Relaxed crystal structures

U2Rh12Si7 (P-3), relaxed in r2SCAN:
{"group": "P-3", "cell": {"a": 9.729, "c": 3.809}, "sites": [["U", "2d", "1/3", "2/3", 0.2472], ["Rh", "6g", 0.0688, 0.4471, 0.7479], ["Rh", "6g", 0.1227, 0.2625, 0.2449], ["Si", "1a", 0, 0, 0], ["Si", "6g", 0.1044, 0.7086, 0.7486]]}

Fe2Rh5Si (Pbam), relaxed in r2SCAN:
{"group": "Pbam", "cell": {"a": 5.214, "b": 10.058, "c": 4.056}, "sites": [["Fe", "4g", 0.1563, 0.1365, 0], ["Rh", "2b", 0, 0, 0.5], ["Rh", "4g", 0.1697, 0.3925, 0], ["Rh", "4h", 0.12, 0.7306, 0.5], ["Si", "2d", 0, 0.5, 0.5]]}

Fe2Rh5Si (P4/mmm), relaxed in r2SCAN:
{"group": "P4/mmm", "cell": {"a": 3.987, "c": 6.679}, "sites": [["Si", "1a", 0, 0, 0], ["Fe", "1c", 0.5, 0.5, 0], ["Rh", "4i", 0, 0.5, 0.2245], ["Fe", "1b", 0, 0, 0.5], ["Rh", "1d", 0.5, 0.5, 0.5]]}

FeRh5Ga4 (P4/mmm), relaxed in r2SCAN:
{"group": "P4/mmm", "cell": {"a": 3, "c": 14.984}, "sites": [["Fe", "1a", 0, 0, 0], ["Rh", "1d", 0.5, 0.5, 0.5], ["Rh", "2h", 0.5, 0.5, 0.1005], ["Rh", "2h", 0.5, 0.5, 0.3004], ["Ga", "2g", 0, 0, 0.1979], ["Ga", "2g", 0, 0, 0.3995]]}

FeRh5Ga4 (R-3m), relaxed in r2SCAN:
{"group": "R-3m", "cell": {"a": 4.238, "c": 25.976}, "sites": [["Fe", "3a", 0, 0, 0], ["Rh", "6c", 0, 0, 0.101], ["Ga", "6c", 0, 0, 0.2002], ["Rh", "6c", 0, 0, 0.2994], ["Ga", "6c", 0, 0, 0.398], ["Rh", "3b", 0, 0, 0.5]]}

Fe2Rh5Ge (Pbam), relaxed in r2SCAN:
{"group": "Pbam", "cell": {"a": 5.255, "b": 10.152, "c": 4.081}, "sites": [["Fe", "4g", 0.1571, 0.1375, 0], ["Rh", "2b", 0, 0, 0.5], ["Rh", "4g", 0.1735, 0.3904, 0], ["Rh", "4h", 0.1191, 0.735, 0.5], ["Ge", "2d", 0, 0.5, 0.5]]}

Fe2Rh5Ge (P4/mmm), relaxed in r2SCAN:
{"group": "P4/mmm", "cell": {"a": 3.941, "c": 6.946}, "sites": [["Ge", "1a", 0, 0, 0], ["Fe", "1c", 0.5, 0.5, 0], ["Rh", "4i", 0, 0.5, 0.2367], ["Fe", "1b", 0, 0, 0.5], ["Rh", "1d", 0.5, 0.5, 0.5]]}

MnRh4Zn3 (Pmmm), relaxed in r2SCAN:
{"group": "Pmmm", "cell": {"a": 3.019, "b": 4.215, "c": 8.422}, "sites": [["Mn", "1a", 0, 0, 0], ["Rh", "1f", 0.5, 0.5, 0], ["Rh", "1h", 0.5, 0.5, 0.5], ["Rh", "2s", 0.5, 0, 0.2482], ["Zn", "1c", 0, 0, 0.5], ["Zn", "2r", 0, 0.5, 0.2504]]}

LiNpRh2 (Fm-3m), relaxed in r2SCAN:
{"group": "Fm-3m", "cell": {"a": 6.395}, "sites": [["Li", "4a", 0, 0, 0], ["Np", "4b", 0.5, 0.5, 0.5], ["Rh", "8c", 0.25, 0.25, 0.25]]}

LiHoRh2 (Fm-3m), relaxed in r2SCAN:
{"group": "Fm-3m", "cell": {"a": 6.332}, "sites": [["Li", "4a", 0, 0, 0], ["Ho", "4b", 0.5, 0.5, 0.5], ["Rh", "8c", 0.25, 0.25, 0.25]]}
